Relaxed structures: amorphous Ti56Zr32Al12

A learned potential made each cell by melting and quenching, and DFT then relaxed it at 0 K.

A cell of the glass, with its volume free (12 Al, 56 Ti and 32 Zr atoms), relaxed in r2SCAN:
100
Lattice="12.3964 0 0 0 12.3964 0 0 0 12.3964" pbc="T T T"
Ti 7.141 0.353 0.246
Ti 0.011 6.835 0.174
Al 6.361 9.923 0.241
Ti 10.708 4.481 0.304
Ti 1.121 9.145 0.317
Ti 8.021 5.011 0.425
Zr 12.161 1.807 0.64
Ti 3.104 2.749 0.986
Al 9.772 7.115 1.027
Ti 2.236 0.064 1.136
Ti 6.939 7.473 1.299
Ti 8.893 9.943 1.35
Ti 9.709 0.311 1.449
Ti 4.139 8.307 1.387
Ti 12.161 11.382 1.437
Ti 5.75 3.938 1.64
Ti 3.209 5.31 1.567
Ti 4.676 11.36 1.614
Ti 7.839 2.216 2.232
Ti 5.169 1.419 2.347
Ti 11.669 8.841 2.286
Ti 1.631 7.224 2.416
Al 10.397 3.062 2.55
Ti 2.155 10.023 2.544
Ti 1.052 3.708 2.703
Ti 7.476 11.84 2.778
Zr 11.519 5.788 3.103
Ti 6.15 9.237 3.142
Zr 5.423 6.257 3.338
Zr 8.468 5.115 3.425
Ti 3.927 3.642 3.615
Zr 8.976 8.311 3.588
Al 10.207 11.041 3.695
Zr 2.674 0.83 3.824
Zr 12.016 1.165 3.875
Al 3.441 8.284 4.162
Ti 4.375 10.911 4.164
Ti 6.513 3.257 4.503
Ti 0.604 11.04 4.477
Ti 2.548 5.582 4.608
Ti 6.086 0.517 4.761
Zr 8.872 1.276 4.891
Zr 0.429 8.268 4.914
Ti 10.586 3.706 5.214
Ti 7.692 10.626 5.182
Al 1.558 3.048 5.279
Ti 10.137 6.355 5.604
Zr 7.353 7.375 5.689
Ti 0.34 5.419 5.979
Ti 5.258 9.047 6.034
Al 5.046 5.367 6.072
Ti 2.79 10.232 6.095
Zr 4.16 2.27 6.346
Zr 10.059 9.396 6.253
Zr 11.021 12.18 6.426
Ti 1.558 0.409 6.49
Zr 8.019 4.595 6.724
Zr 2.574 7.362 6.951
Al 6.881 1.831 7.055
Ti 12.094 2.605 7.179
Ti 2.768 4.59 7.316
Ti 0.677 10.091 7.299
Zr 5.136 11.787 7.255
Ti 8.392 11.842 7.64
Al 11.948 7.528 7.795
Ti 10.693 4.849 7.982
Zr 9.527 2.044 8.218
Ti 5.989 6.917 8.347
Zr 9.01 7.278 8.348
Zr 7.096 9.513 8.409
Ti 4.144 9.289 8.528
Ti 1.915 2.549 8.695
Zr 5.568 4.004 8.707
Ti 0.032 0.591 8.909
Zr 2.569 11.7 9.039
Zr 10.785 10.129 9.071
Ti 4.368 1.628 9.419
Al 3.626 6.443 9.392
Zr 0.988 5.483 9.499
Zr 7.242 1.079 9.832
Ti 1.324 8.672 9.844
Zr 8.389 4.505 9.968
Zr 11.574 3.057 10.193
Ti 5.566 11.204 10.224
Zr 10.772 6.475 10.494
Ti 3.355 3.936 10.837
Ti 5.082 8.36 10.772
Zr 10.361 0.205 10.923
Ti 8.292 10.792 10.87
Ti 1.814 1.44 11.082
Al 0.54 11.279 11.088
Zr 7.954 7.83 11.161
Ti 6.124 2.997 11.549
Zr 5.483 5.843 11.685
Zr 3.29 10.418 11.671
Al 2.638 6.934 11.767
Zr 10.809 9.455 11.872
Ti 4.378 0.791 11.991
Ti 8.916 2.447 11.993
Ti 1.061 4.269 12.331

A cell of the glass, with its volume free (12 Al, 56 Ti and 32 Zr atoms), relaxed in r2SCAN:
100
Lattice="12.4001 0 0 0 12.4001 0 0 0 12.4001" pbc="T T T"
Zr 8.79 5.802 0.189
Ti 4.094 2.59 0.321
Zr 9.82 9.578 0.403
Al 4.897 12.29 0.412
Al 11.94 11.74 0.594
Zr 11.511 6.972 0.671
Ti 6.181 7.022 0.976
Ti 7.048 1.886 1.083
Al 9.531 3.228 1.148
Ti 2.143 0.302 1.179
Zr 1.073 9.3 1.262
Zr 6.425 9.965 1.526
Ti 12.204 4.307 1.569
Ti 3.621 7.728 1.578
Zr 9.387 12.229 1.986
Ti 4.366 5.025 2.093
Ti 2.155 3.128 2.176
Ti 1.56 6.204 2.173
Ti 3.639 10.575 2.257
Zr 11.607 1.752 2.352
Zr 7.389 4.794 2.581
Zr 8.552 7.556 2.652
Ti 3.91 0.905 2.793
Ti 10.219 5.284 3
Ti 11.036 8.97 2.985
Ti 6.64 0.156 3.126
Ti 5.697 2.742 3.342
Zr 0.363 11.439 3.336
Ti 8.516 2.232 3.569
Zr 5.57 7.652 3.695
Zr 8.525 10.12 4.048
Zr 2.241 8.648 4.107
Ti 0.755 4.387 4.311
Ti 12.19 6.848 4.291
Al 5.457 10.428 4.403
Zr 1.174 1.553 4.601
Ti 3.042 5.913 4.619
Ti 3.342 3.112 4.714
Al 10.757 3.192 4.765
Al 5.585 5.078 4.807
Zr 10.387 0.279 4.919
Ti 2.877 11.513 4.855
Ti 4.898 0.691 5.425
Al 9.778 7.77 5.355
Zr 8.488 5.16 5.558
Ti 12.097 9.369 5.574
Ti 6.942 2.586 5.747
Zr 7.516 12.084 5.945
Ti 7.012 8.437 6.064
Ti 4.108 7.733 6.358
Ti 0.715 11.94 6.417
Ti 11.407 5.232 6.581
Ti 1.243 7.123 6.706
Al 2.179 9.653 6.728
Ti 1.925 4.423 6.786
Ti 9.781 10.192 6.826
Ti 4.638 3.55 6.891
Ti 9.396 2.523 7.028
Ti 12.292 2.599 7.047
Ti 4.81 10.601 6.988
Ti 2.752 1.495 7.247
Ti 6.076 5.945 7.387
Al 10.882 0.226 7.755
Ti 11.128 7.816 7.809
Ti 8.402 7.331 8.015
Zr 5.655 1.102 8.141
Al 7.278 10.22 8.116
Ti 7.219 3.661 8.236
Ti 0.009 10.15 8.346
Ti 3.266 6.058 8.535
Ti 2.822 11.381 8.636
Ti 9.649 4.932 8.756
Zr 5.459 8.179 8.823
Zr 8.455 0.418 9.09
Ti 0.861 0.753 9.064
Ti 1.653 3.241 9.257
Zr 2.394 8.531 9.263
Ti 10.99 2.517 9.416
Zr 0.344 5.925 9.359
Zr 9.524 9.738 9.637
Zr 4.719 3.819 9.754
Ti 7.161 5.856 10.092
Zr 5.465 11.172 10.119
Al 10.074 7.058 10.398
Ti 11.246 11.682 10.395
Ti 3.342 1.051 10.476
Zr 8.403 3.147 10.74
Ti 12.194 9.071 10.808
Ti 6.038 1.541 10.962
Zr 7.248 8.577 11.247
Ti 1.622 11.298 11.175
Ti 11.05 4.319 11.389
Zr 4.314 6.343 11.351
Ti 10.077 1.2 11.773
Zr 0.664 1.82 11.827
Ti 1.672 7.353 11.773
Zr 3.894 9.529 11.936
Zr 7.854 11.708 11.856
Zr 1.938 4.541 11.965
Al 6.204 4.324 12.311

A cell of the glass, with its volume free (12 Al, 56 Ti and 32 Zr atoms), relaxed in r2SCAN:
100
Lattice="12.3989 0 0 0 12.3989 0 0 0 12.3989" pbc="T T T"
Ti 2.074 4.986 0.012
Al 9.676 9.597 0.141
Ti 5.725 2.406 0.327
Zr 7.372 11.485 0.349
Ti 2.283 9.779 0.41
Zr 11.769 5.335 0.461
Ti 9.15 6.789 0.509
Ti 7.582 4.309 0.745
Al 11.726 8.076 0.702
Al 0.785 2.654 0.815
Ti 4.667 4.823 0.963
Ti 10.341 2.888 1.055
Ti 7.156 8.9 1.483
Ti 12.135 10.513 1.588
Zr 3.347 2.335 1.911
Zr 1.791 7.131 1.874
Ti 11.808 0.675 2.1
Al 2.116 12.045 2.052
Ti 4.663 7.426 2.198
Ti 4.698 10.216 2.163
Al 5.579 0.531 2.321
Zr 8.299 1.405 2.268
Ti 9.692 11.306 2.363
Ti 7.194 6.157 2.529
Ti 9.902 5.155 2.784
Ti 9.381 8.506 2.811
Zr 0.415 4.43 3.045
Ti 5.768 3.57 3.107
Ti 11.649 7.118 3.245
Ti 7.24 11.114 3.429
Ti 3.33 4.894 3.532
Zr 1.752 9.585 3.475
Ti 6.572 8.491 3.948
Zr 1.314 1.759 3.983
Ti 10.631 2.263 3.968
Ti 8.165 3.842 4.068
Ti 11.298 9.64 4.239
Zr 3.831 11.92 4.464
Ti 0.11 11.861 4.571
Ti 6.731 1.35 4.699
Ti 5.705 6.157 4.83
Ti 8.541 6.758 4.88
Zr 4.04 8.553 4.894
Ti 9.544 12.207 4.928
Al 3.995 2.419 5.104
Zr 1.493 6.751 5.077
Al 8.701 9.497 5.452
Zr 11.003 4.622 5.667
Ti 1.488 3.498 5.918
Al 6.092 10.557 5.885
Ti 6.252 3.794 6.019
Ti 11.003 7.502 6.03
Ti 3.659 5.152 6.27
Zr 1.305 9.714 6.309
Zr 8.965 2.135 6.432
Ti 11.782 1.428 6.477
Ti 2.065 0.715 6.647
Zr 10.898 10.775 6.95
Ti 6.45 7.852 6.964
Ti 8.291 5.52 7.055
Zr 5.744 0.661 7.32
Zr 3.579 10.769 7.375
Ti 8.237 11.385 7.478
Zr 1.108 5.553 7.711
Zr 3.515 7.658 7.746
Zr 3.77 3.008 8.11
Ti 8.941 8.315 8.124
Ti 5.594 5.298 8.248
Ti 10.901 3.484 8.444
Ti 10.597 6.068 8.494
Zr 12.35 8.413 8.525
Ti 1.025 2.324 8.667
Zr 7.628 3.255 8.733
Zr 0.512 11.713 8.814
Zr 5.913 10.373 8.935
Zr 10.175 0.843 9.03
Ti 3.274 0.239 9.41
Ti 5.531 7.498 9.717
Ti 9.817 10.481 9.702
Ti 3.13 5.488 9.829
Ti 7.953 6.111 9.863
Zr 2.649 9.598 10.009
Ti 7.594 12.323 9.995
Al 5.516 1.715 10.082
Ti 0.36 4.762 10.129
Ti 10.33 7.607 10.624
Ti 7.775 8.883 10.714
Ti 5.657 4.471 10.802
Ti 11.705 2.535 11.035
Ti 9.823 4.594 11.027
Ti 1.046 7.23 10.984
Al 12.237 9.858 11.145
Zr 2.996 2.614 11.174
Zr 8.377 2.141 11.406
Zr 1.124 0.051 11.776
Zr 5.22 9.551 11.838
Al 3.617 7.214 11.929
Zr 10.414 12.35 12.067
Al 6.414 6.787 12.248
Zr 4.203 12.283 12.234

A cell of the glass, with its volume free (12 Al, 56 Ti and 32 Zr atoms), relaxed in r2SCAN:
100
Lattice="12.3889 0 0 0 12.3889 0 0 0 12.3889" pbc="T T T"
Zr 3.897 0.116 0.007
Ti 3.345 3.153 0.13
Ti 6.375 10.662 0.092
Ti 8.201 0.505 0.458
Ti 10.498 2.42 0.656
Ti 9.668 7.99 0.729
Zr 0.325 4.29 0.815
Ti 7.986 3.308 0.974
Zr 11.355 12.321 1.127
Ti 5.624 1.774 1.226
Ti 10.271 5.243 1.284
Ti 8.772 10.528 1.325
Ti 12.365 7.386 1.466
Al 7.677 6.084 1.575
Zr 1.389 10.671 1.681
Ti 5.015 6.938 1.924
Zr 4.319 9.731 1.93
Zr 1.559 1.67 1.955
Ti 2.352 7.825 2.167
Ti 5.841 4.237 2.417
Zr 2.795 4.832 2.373
Ti 6.971 8.831 2.664
Ti 6.695 11.845 2.691
Zr 10.978 9.99 2.862
Ti 9.363 0.583 3.162
Zr 3.753 12.329 3.164
Zr 11.496 2.735 3.407
Ti 7.027 2.061 3.514
Ti 8.905 4.289 3.499
Zr 9.434 7.483 3.466
Ti 4.106 2.517 3.672
Zr 11.884 5.705 3.918
Zr 0.268 12.175 4.149
Al 6.824 6.289 4.179
Ti 0.412 8.584 4.182
Al 8.482 10.512 4.261
Zr 4.417 7.978 4.529
Ti 2.511 10.268 4.649
Ti 4.336 5.035 4.674
Al 1.734 3.682 4.942
Ti 1.956 6.467 4.895
Zr 5.431 10.675 5.171
Ti 10.242 8.969 5.63
Ti 2.524 0.951 5.708
Ti 7.707 0.224 5.79
Ti 5.22 1.124 5.845
Zr 9.572 2.54 5.835
Zr 6.847 3.892 5.828
Zr 7.341 8.48 5.991
Al 12.316 1.866 6.06
Zr 9.351 5.929 6.117
Ti 10.415 12.006 6.116
Al 12.162 7.132 6.544
Zr 0.256 10.089 6.579
Ti 11.933 4.444 6.772
Ti 2.386 8.344 6.888
Zr 4.119 3.426 6.985
Ti 5.162 6.332 7
Al 3.249 11.125 7.298
Ti 2.232 5.702 7.51
Ti 4.953 8.945 7.606
Ti 8.465 10.538 7.744
Al 1.564 2.884 7.967
Ti 5.957 11.502 7.971
Zr 0.756 0.16 8.133
Zr 6.638 1.841 8.229
Ti 10.251 8.552 8.186
Ti 9.174 0.665 8.315
Ti 9.065 3.835 8.402
Ti 7.878 6.911 8.39
Ti 11.317 2.366 8.57
Al 6.45 4.596 8.646
Ti 10.578 6.049 8.783
Ti 11.002 10.998 8.93
Zr 3.682 1.022 9.164
Ti 0.404 7.63 9.238
Ti 1.43 9.992 9.213
Ti 3.088 7.69 9.519
Ti 0.555 4.815 9.629
Ti 6.709 9.266 9.615
Zr 3.578 4.329 9.762
Ti 5.589 6.686 9.958
Zr 4.163 10.448 10.275
Ti 9.186 8.217 10.508
Ti 6.33 0.134 10.589
Ti 8.578 2.205 10.735
Ti 8.756 11.031 10.684
Al 10.831 0.636 10.755
Ti 10.719 3.869 10.813
Zr 0.9 2.285 10.993
Zr 5.892 2.97 10.997
Zr 8.25 5.394 11.086
Zr 1.193 11.87 11.157
Al 11.458 6.549 11.439
Zr 11.499 9.638 11.575
Ti 1.804 8.927 11.692
Zr 2.274 6.111 11.897
Al 4.372 8.129 11.966
Ti 6.991 7.992 12.181
Ti 5.268 5.356 12.311

A cell of the glass, with its volume free (12 Al, 56 Ti and 32 Zr atoms), relaxed in r2SCAN:
100
Lattice="12.3869 0 0 0 12.3869 0 0 0 12.3869" pbc="T T T"
Al 1.799 5.944 0.028
Ti 7.423 3.874 0.368
Al 12.195 1.615 0.597
Ti 0.577 11.315 0.571
Ti 1.736 8.681 0.723
Ti 9.58 2.197 0.935
Zr 11.634 4.583 0.878
Zr 7.311 8.628 0.868
Ti 10.486 9.711 0.908
Ti 4.596 2.693 1.308
Ti 6.379 6.362 1.348
Zr 9.659 6.898 1.471
Ti 2.996 10.939 1.472
Ti 2.187 1.326 1.878
Ti 4.789 8.999 1.904
Zr 8.332 11.395 1.884
Zr 5.434 12.126 2.048
Ti 2.262 3.963 2.32
Zr 3.549 6.357 2.301
Ti 7.124 2.057 2.353
Ti 0.402 6.936 2.384
Zr 8.871 4.327 2.83
Zr 11.349 12.098 2.78
Ti 0.16 9.588 2.908
Ti 5.903 4.552 3.015
Zr 11.901 2.973 3.205
Ti 2.542 8.55 3.506
Ti 9.239 1.108 3.726
Al 7.941 6.846 3.766
Ti 10.006 8.725 3.803
Ti 4.203 1.575 3.864
Ti 7.128 9.62 3.879
Ti 10.947 5.963 4.019
Zr 1.863 12.005 4.021
Ti 5.322 7.553 4.187
Al 4.454 10.513 4.16
Ti 1.582 5.465 4.468
Ti 1.775 2.486 4.731
Ti 3.991 4.428 4.729
Ti 6.731 12.191 4.799
Ti 0.448 7.842 5.086
Ti 9.372 10.974 5.129
Zr 6.589 2.703 5.194
Ti 9.585 3.253 5.336
Ti 11.492 1.128 5.456
Al 12.125 10.698 5.461
Ti 6.53 5.487 5.766
Al 3.231 7.153 5.965
Ti 2.436 9.851 5.983
Zr 12.103 4.169 6.135
Ti 9.374 5.803 6.202
Zr 7.797 8.224 6.258
Ti 4.289 11.972 6.417
Al 8.705 0.915 6.482
Al 3.884 2.261 6.462
Ti 5.209 9.244 6.476
Zr 10.642 8.434 6.695
Ti 1.476 0.49 6.803
Ti 2.745 4.6 7.089
Ti 7.355 11.002 7.216
Ti 7.956 3.726 7.584
Zr 0.936 6.532 7.723
Ti 10.547 2.273 7.873
Ti 5.256 6.642 7.93
Zr 6.19 1.32 7.985
Zr 11.148 11.9 7.954
Ti 5.31 4.034 8.134
Zr 0.616 9.559 8.17
Ti 0.8 3.031 8.558
Ti 8.297 6.489 8.579
Ti 2.727 11.566 8.632
Ti 10.37 4.7 8.684
Zr 3.541 8.757 8.695
Ti 9.319 9.687 8.82
Ti 3.266 2.006 9.059
Ti 10.99 7.297 9.297
Zr 8.721 0.256 9.393
Zr 5.583 11.407 9.513
Zr 6.692 8.688 9.55
Zr 3.154 5.292 9.772
Ti 8.22 3.227 10.178
Zr 0.786 0.521 10.293
Al 0.109 5.161 10.423
Al 1.399 7.756 10.368
Zr 11.665 10.043 10.641
Zr 10.895 2.541 10.697
Zr 5.458 2.687 10.719
Zr 6.694 5.806 10.721
Ti 2.562 10.298 11.03
Al 9.163 8.016 11.098
Al 8.266 10.528 11.345
Ti 9.682 5.288 11.356
Zr 3.694 0.432 11.633
Zr 4.274 7.671 11.614
Zr 1.958 3.089 11.688
Zr 7.289 0.823 12.04
Ti 5.362 10.461 12.102
Ti 10.282 12.173 12.115
Ti 11.734 7.459 12.15
Ti 4.439 4.903 12.302

A cell of the glass, with its volume free (12 Al, 56 Ti and 32 Zr atoms), relaxed in r2SCAN:
100
Lattice="12.4063 0 0 0 12.4063 0 0 0 12.4063" pbc="T T T"
Zr 3.293 2.185 0.011
Zr 8.795 9.476 0.046
Ti 10.687 5.059 0.141
Zr 11.488 1.706 0.177
Zr 3.426 5.082 0.414
Ti 1.182 9.452 0.521
Ti 8.255 6.879 0.84
Ti 1.111 12.204 0.778
Ti 11.213 7.892 0.901
Ti 5.983 3.457 1.129
Ti 0.71 6.007 1.498
Ti 3.443 10.843 1.548
Zr 10.946 11.062 1.597
Ti 6.347 8.799 1.7
Ti 8.464 1.451 1.812
Ti 1.06 3.191 1.872
Al 8.408 4.388 1.926
Zr 3.404 7.941 1.938
Zr 5.464 0.723 2.138
Ti 5.737 5.915 2.248
Ti 7.777 11.186 2.434
Ti 2.541 0.935 2.631
Ti 10.779 3.258 2.623
Ti 3.686 3.365 2.727
Ti 10.5 6.193 2.724
Al 9.402 8.829 2.756
Ti 0.994 10.659 3.069
Ti 0.25 8.025 3.303
Ti 12.181 0.721 3.397
Al 7.841 6.974 3.6
Zr 2.712 5.973 3.724
Ti 4.807 10.767 3.697
Zr 7.05 2.652 4.064
Ti 0.108 5.083 4.072
Ti 10.68 10.706 4.41
Zr 9.487 0.89 4.464
Zr 5.148 8.001 4.51
Ti 1.726 2.47 4.586
Ti 2.695 9.173 4.644
Zr 9.211 4.618 4.84
Ti 6.718 12.226 4.831
Ti 4.413 1.449 4.943
Zr 4.963 4.43 5.1
Zr 7.73 9.63 5.145
Ti 2.232 12.048 5.14
Al 11.547 2.801 5.261
Zr 10.2 7.635 5.428
Al 1.117 7.146 5.899
Zr 0.375 9.831 6.076
Zr 6.899 6.559 6.181
Zr 2.212 4.452 6.453
Ti 4.466 11.277 6.472
Zr 11.915 0.308 6.585
Zr 11.565 5.264 6.822
Al 7.294 3.945 6.896
Ti 3.825 6.506 6.892
Ti 10.103 10.108 6.926
Zr 6.274 1.301 7.146
Ti 2.94 1.609 7.156
Ti 8.823 12.262 7.231
Zr 9.634 2.478 7.317
Ti 5.499 8.768 7.409
Ti 2.753 9.072 7.608
Ti 4.797 3.802 7.923
Al 8.423 8.2 7.972
Ti 6.982 10.701 7.962
Ti 9.278 5.524 8.068
Ti 11.342 7.926 8.117
Ti 2.145 11.749 8.139
Zr 0.405 2.969 8.179
Ti 1.456 6.774 8.618
Al 12.071 10.718 8.728
Zr 6.554 5.944 9.106
Ti 4.492 10.627 9.253
Ti 7.465 2.916 9.426
Ti 4.048 7.323 9.509
Ti 10.573 0.804 9.625
Zr 4.51 1.263 9.585
Ti 2.781 4.58 9.601
Ti 7.51 0.227 9.748
Zr 9.359 10.417 9.755
Ti 11.8 5.808 9.894
Zr 10.41 3.637 10.074
Ti 1.85 9.797 10.171
Zr 1.174 1.173 10.257
Zr 6.74 8.723 10.326
Ti 9.268 7.015 10.596
Al 5.196 3.938 10.766
Zr 11.709 8.594 10.771
Ti 11.959 11.373 11.272
Zr 1.836 6.962 11.396
Al 0.848 4.008 11.535
Ti 7.734 4.844 11.533
Ti 3.271 11.858 11.451
Al 4.068 9.141 11.764
Ti 6.465 1.54 11.862
Ti 8.851 2.647 12.02
Ti 5.642 6.741 12.026
Al 9.11 12.332 11.992
Zr 6.214 11.192 12.094
